Relaxed point defects in Lu6V36C35 (C2/m)

Each is one defect in a periodic cell, named by the atoms that it adds and removes. Nearby atoms may have rearranged, and its site needn't be the most stable one. Unless it was free, the lattice is the bulk crystal's, which may come from another functional.

One interstitial H atom (C35HLu6V36), relaxed in r2SCAN with the lattice free:
78
Lattice="0 8.9938 0 -4.1072 0 9.0919 13.9466 -22.4846 -9.0779" pbc="T T T"
Lu 12.785 -15.088 -8.052
Lu 12.785 -11.899 -8.052
C 11.549 -16.594 -7.068
C 11.549 -10.393 -7.068
C 11.503 -13.493 -7.002
V 10.496 -15.181 -6.228
V 10.496 -11.805 -6.228
V 10.593 -17.99 -5.96
C 9.367 -10.48 -5.16
C 9.367 -7.513 -5.16
V 8.142 -8.996 -4.298
V 8.187 -11.826 -4.179
V 8.187 -6.167 -4.179
V 10.784 -19.606 -3.693
V 10.784 -16.375 -3.693
V 10.94 -13.493 -3.526
C 7.011 -4.5 -3.362
C 7.083 -10.46 -3.245
C 7.083 -7.533 -3.245
C 9.591 -15.101 -2.746
C 9.591 -11.886 -2.746
V 5.946 -6.164 -2.394
V 5.946 -2.835 -2.394
V 6.061 -8.996 -2.151
Lu 8.374 -13.493 -1.72
V 8.383 -16.474 -1.575
V 8.383 -10.513 -1.575
C 4.813 -7.486 -1.332
C 4.813 -1.513 -1.332
C 7.154 -15.074 -0.684
C 7.154 -11.913 -0.684
C 7.262 -8.996 -0.627
V 3.674 -0.003 -0.546
V 3.71 -6.085 -0.231
V 3.71 -2.914 -0.231
V 6.135 -10.582 0.236
V 6.135 -7.411 0.236
V 6.171 -13.493 0.55
C 2.583 -4.5 0.632
C 2.69 -1.583 0.689
C 2.69 1.578 0.689
V 8.46 -17.99 0.907
C 5.032 -11.983 1.337
C 5.032 -6.01 1.337
V 1.462 -2.983 1.58
V 1.462 2.978 1.58
Lu 1.471 -0.003 1.725
V 3.783 -4.5 2.156
V 3.899 -10.661 2.399
V 3.899 -7.332 2.399
C 0.254 -1.61 2.751
C 0.254 1.605 2.751
C 2.762 -5.963 3.25
C 2.762 -3.036 3.25
C 2.833 -8.996 3.367
V -1.096 -0.003 3.531
V -0.94 2.879 3.698
V -0.94 6.11 3.698
V 1.658 -7.329 4.183
V 1.658 -1.67 4.183
V 1.702 -4.5 4.303
C -2.051 1.496 4.541
C -2.051 4.494 4.541
C -2.051 7.493 4.541
C 0.477 -5.983 5.165
C 0.477 -3.016 5.165
V -0.749 4.494 5.965
V -0.651 -1.691 6.233
V -0.651 1.685 6.233
C -1.658 -0.003 7.007
C -1.704 -3.103 7.073
C -1.704 3.098 7.073
Lu -2.941 -1.597 8.057
Lu -2.941 1.592 8.057
V -2.723 4.494 8.19
C -4.105 3.196 9.087
C -4.105 5.792 9.087
H -4.105 8.991 9.087
